Relaxed crystal structures

InGe3N5 (P-6m2), relaxed in r2SCAN:
{"group": "P-6m2", "cell": {"a": 3.186, "c": 11.85}, "sites": [["In", "1a", 0, 0, 0], ["Ge", "1d", "1/3", "2/3", 0.5], ["Ge", "2i", "2/3", "1/3", 0.2548], ["N", "1b", 0, 0, 0.5], ["N", "2h", "1/3", "2/3", 0.3197], ["N", "2i", "2/3", "1/3", 0.108]]}

InGe3N5 (P21), relaxed in r2SCAN:
{"group": "P2_1", "cell": {"a": 5.404, "b": 5.296, "c": 8.747, "beta": 108.29}, "sites": [["In", "2a", 0.025, 0, 0.8828], ["Ge", "2a", 0.6234, 0.001, 0.107], ["Ge", "2a", 0.2367, 0.0009, 0.3117], ["Ge", "2a", 0.8342, -0.0101, 0.4924], ["N", "2a", 0.0311, 0.4083, 0.8832], ["N", "2a", 0.5999, 0.3386, 0.0622], ["N", "2a", 0.2078, 0.3406, 0.3314], ["N", "2a", 0.8742, 0.3363, 0.5369], ["N", "2a", 0.4357, 0.4237, 0.6975]]}

InGe3N5 (Cc), relaxed in r2SCAN:
{"group": "Cc", "cell": {"a": 6.105, "b": 8.288, "c": 9.497, "beta": 85.72}, "sites": [["In", "4a", 0.235, 0.8103, 0], ["Ge", "4a", 0.769, 0.8292, 0.0027], ["Ge", "4a", -0.0071, 0.0925, 0.2164], ["Ge", "4a", 0.4848, 0.9571, 0.2928], ["N", "4a", 0.5104, 0.8093, 0.1297], ["N", "4a", 0.9578, 0.657, 0.9596], ["N", "4a", 0.9697, 0.9615, 0.0726], ["N", "4a", 0.2586, 0.9034, 0.7897], ["N", "4a", 0.7226, 0.9073, 0.822]]}

InGe3N5 (P21), relaxed in r2SCAN:
{"group": "P2_1", "cell": {"a": 6.41, "b": 5.219, "c": 13.959, "beta": 96.89}, "sites": [["In", "2a", 0.1139, 0, 0.9594], ["In", "2a", 0.6068, 0.0007, 0.9516], ["Ge", "2a", 0.8177, -0.0086, 0.7556], ["Ge", "2a", 0.0178, -0.0212, 0.5613], ["Ge", "2a", 0.5156, -0.0218, 0.5616], ["Ge", "2a", 0.7175, -0.0253, 0.373], ["Ge", "2a", 0.9201, 0.0035, 0.1802], ["Ge", "2a", 0.4163, 0.0041, 0.1821], ["N", "2a", 0.1234, 0.4076, 0.9496], ["N", "2a", 0.6056, 0.4083, 0.9486], ["N", "2a", 0.3154, 0.4014, 0.758], ["N", "2a", 0.8212, 0.3443, 0.7776], ["N", "2a", 0.0423, 0.3358, 0.5608], ["N", "2a", 0.4885, 0.3353, 0.5608], ["N", "2a", 0.2153, 0.4045, 0.3725], ["N", "2a", 0.7221, 0.3287, 0.3943], ["N", "2a", 0.9403, 0.353, 0.1807], ["N", "2a", 0.3989, 0.3525, 0.1864]]}

InGe3N5 (Pna21), relaxed in r2SCAN:
{"group": "Pna2_1", "cell": {"a": 5.639, "b": 16.495, "c": 5.151}, "sites": [["In", "4a", 0.344, 0.1906, 0], ["Ge", "4a", 0.8376, 0.0935, -0.001], ["Ge", "4a", 0.3386, -0.0027, -0.0013], ["Ge", "4a", 0.2885, 0.8027, -0.0028], ["N", "4a", 0.4153, 0.2249, 0.3886], ["N", "4a", 0.7694, 0.0966, 0.349], ["N", "4a", 0.3667, 0.9807, 0.3527], ["N", "4a", 0.8505, 0.9152, 0.4174], ["N", "4a", 0.2844, 0.808, 0.3605]]}

InGe3N5 (Cc), relaxed in r2SCAN:
{"group": "Cc", "cell": {"a": 5.347, "b": 16.535, "c": 5.505, "beta": 105.69}, "sites": [["In", "4a", 0, 0.9399, 0.5], ["Ge", "4a", -0.0116, 0.8437, -0.008], ["Ge", "4a", -0.0092, 0.7467, 0.5072], ["Ge", "4a", -0.0093, 0.5533, 0.5104], ["N", "4a", 0.3891, 0.9688, 0.674], ["N", "4a", 0.3481, 0.8493, 0.0837], ["N", "4a", 0.3555, 0.7363, 0.6509], ["N", "4a", 0.3779, 0.6654, 0.1495], ["N", "4a", 0.3557, 0.5589, 0.5952]]}

InGe3N5 (P21), relaxed in r2SCAN:
{"group": "P2_1", "cell": {"a": 11.027, "b": 5.241, "c": 8.505, "beta": 109.33}, "sites": [["In", "2a", 0.5633, 0.0037, 0.1232], ["In", "2a", 0.2461, 0, 0.8859], ["Ge", "2a", 0.671, -0.0098, 0.5078], ["Ge", "2a", 0.0611, -0.0138, 0.1017], ["Ge", "2a", 0.7736, -0.0007, 0.8997], ["Ge", "2a", 0.47, 0.0042, 0.682], ["Ge", "2a", 0.1705, -0.0105, 0.496], ["Ge", "2a", 0.8789, 0.0049, 0.319], ["N", "2a", 0.9624, 0.4098, 0.6972], ["N", "2a", 0.6682, 0.344, 0.4796], ["N", "2a", 0.3591, 0.4041, 0.294], ["N", "2a", 0.0723, 0.3373, 0.07], ["N", "2a", 0.7921, 0.3445, 0.9089], ["N", "2a", 0.4609, 0.3517, 0.6622], ["N", "2a", 0.1834, 0.3435, 0.5269], ["N", "2a", 0.8762, 0.3499, 0.3374], ["N", "2a", 0.5599, 0.4136, 0.1195], ["N", "2a", 0.2493, 0.4117, 0.8934]]}

InGe3N5 (Cc), relaxed in r2SCAN:
{"group": "Cc", "cell": {"a": 15.93, "b": 5.742, "c": 8.322, "beta": 141.53}, "sites": [["In", "4a", 0.7, 0.3549, 0], ["Ge", "4a", 0.9057, 0.3386, 0.0113], ["Ge", "4a", 0.8115, 0.822, 0.0303], ["Ge", "4a", 0.603, 0.8675, 0.0044], ["N", "4a", 0.1659, 0.7868, 0.4238], ["N", "4a", 0.0444, 0.3419, 0.3611], ["N", "4a", 0.9608, 0.784, 0.3952], ["N", "4a", 0.8365, 0.3686, 0.3971], ["N", "4a", 0.7661, 0.8698, 0.3893]]}

InGe3N5 (Pm), relaxed in r2SCAN:
{"group": "Pm", "cell": {"a": 5.544, "b": 16.617, "c": 5.14, "beta": 92.28}, "sites": [["In", "2c", 0.333, 0.1034, 0.5], ["In", "2c", 0.8384, 0.2109, 0.4978], ["Ge", "1a", 0.8151, 0, 0.4461], ["Ge", "2c", -0.0863, 0.0999, -0.0471], ["Ge", "2c", 0.412, 0.2138, -0.0444], ["Ge", "2c", 0.3313, 0.3139, 0.4463], ["Ge", "2c", 0.517, 0.4067, -0.0463], ["Ge", "2c", 0.8335, 0.4058, 0.4617], ["Ge", "1b", 0.0057, 0.5, -0.036], ["N", "1a", 0.4951, 0, 0.369], ["N", "1a", 0.9337, 0, 0.7914], ["N", "2c", 0.9508, 0.094, 0.3087], ["N", "2c", 0.1437, 0.1635, 0.8053], ["N", "2c", 0.4501, 0.2166, 0.3121], ["N", "2c", 0.6461, 0.1517, 0.8065], ["N", "2c", 0.0087, 0.3174, 0.3705], ["N", "2c", 0.4056, 0.3142, 0.7995], ["N", "2c", 0.5272, 0.391, 0.3102], ["N", "2c", 0.8244, 0.4155, 0.8222], ["N", "1b", 0.9476, 0.5, 0.3178], ["N", "1b", 0.3299, 0.5, 0.8812]]}

InGe3N5 (Pna21), relaxed in r2SCAN:
{"group": "Pna2_1", "cell": {"a": 5.554, "b": 16.651, "c": 5.146}, "sites": [["In", "4a", 0.3346, 0.1946, 0.048], ["Ge", "4a", 0.8405, 0.094, 0.0024], ["Ge", "4a", 0.3432, -0.0011, 0.0045], ["Ge", "4a", 0.2378, 0.8055, 0.0069], ["N", "4a", 0.5264, 0.2566, 0.3555], ["N", "4a", 0.7564, 0.0945, 0.3497], ["N", "4a", 0.3565, 0.9826, 0.3593], ["N", "4a", 0.8397, 0.9121, 0.4276], ["N", "4a", 0.2775, 0.8086, 0.3622]]}

InGe3N5 (P21/c), relaxed in r2SCAN:
{"group": "P2_1/a", "cell": {"a": 5.554, "b": 16.59, "c": 5.234, "beta": 88.81}, "sites": [["In", "4e", 0.841, 0.1948, 0.3804], ["Ge", "4e", 0.3378, 0.0944, 0.3226], ["Ge", "4e", 0.2596, 0.1944, 0.8312], ["Ge", "4e", 0.1704, -0.0003, 0.8181], ["N", "4e", 0.0294, 0.2582, 0.6814], ["N", "4e", 0.2426, 0.0957, 0.6625], ["N", "4e", 0.2229, 0.1922, 0.1836], ["N", "4e", 0.6623, 0.0891, 0.276], ["N", "4e", 0.163, 0.0165, 0.1693]]}

InGe3N5 (Pca21), relaxed in r2SCAN:
{"group": "Pca2_1", "cell": {"a": 16.683, "b": 5.244, "c": 5.384}, "sites": [["In", "4a", 0.1956, 0.391, 0.838], ["Ge", "4a", 0.094, 0.3332, 0.3339], ["Ge", "4a", 0.1922, 0.839, 0.2664], ["Ge", "4a", -0.0018, 0.8417, 0.3235], ["N", "4a", 0.2606, 0.6887, 0.0419], ["N", "4a", 0.0932, 0.6714, 0.2391], ["N", "4a", 0.1912, 0.19, 0.2228], ["N", "4a", 0.089, 0.2843, 0.6681], ["N", "4a", 0.0152, 0.1544, 0.1705]]}

InGe3N5 (P212121), relaxed in r2SCAN:
{"group": "P2_12_12_1", "cell": {"a": 5.648, "b": 16.476, "c": 5.177}, "sites": [["In", "4a", 0.5757, 0.1878, 0.4364], ["Ge", "4a", 0.0822, 0.094, 0.5812], ["Ge", "4a", 0.5859, 0.9962, 0.5809], ["Ge", "4a", 0.9635, 0.1989, 0.0674], ["N", "4a", 0.6428, 0.2168, 1.0336], ["N", "4a", 0.0247, 0.0976, 0.9302], ["N", "4a", 0.6245, 0.9786, 0.9308], ["N", "4a", 0.1096, 0.9194, 0.9951], ["N", "4a", 0.9727, 0.192, 0.4347]]}

InGe3N5 (Pc), relaxed in r2SCAN:
{"group": "Pc", "cell": {"a": 5.151, "b": 16.579, "c": 5.598, "beta": 90.85}, "sites": [["In", "2a", 0, 0.4411, 0.344], ["In", "2a", 0.5389, 0.0559, 0.666], ["Ge", "2a", 0.0017, 0.3441, 0.8385], ["Ge", "2a", 0.4985, 0.4468, 0.7123], ["Ge", "2a", -0.0025, 0.2487, 0.3399], ["Ge", "2a", 0.4938, 0.1566, 0.1606], ["Ge", "2a", -0.0014, 0.0551, 0.2419], ["Ge", "2a", 0.4997, 0.2525, 0.6581], ["N", "2a", 0.3901, 0.475, 0.4134], ["N", "2a", 0.3507, 0.3462, 0.7683], ["N", "2a", 0.854, 0.2695, 0.6357], ["N", "2a", 0.9155, 0.3358, 0.1498], ["N", "2a", 0.8618, 0.4419, 0.7159], ["N", "2a", 0.8482, 0.9951, 0.4798], ["N", "2a", 0.8419, 0.1552, 0.2429], ["N", "2a", 0.3518, 0.2327, 0.3592], ["N", "2a", 0.4235, 0.1633, 0.8407], ["N", "2a", 0.3547, 0.0586, 0.2778]]}
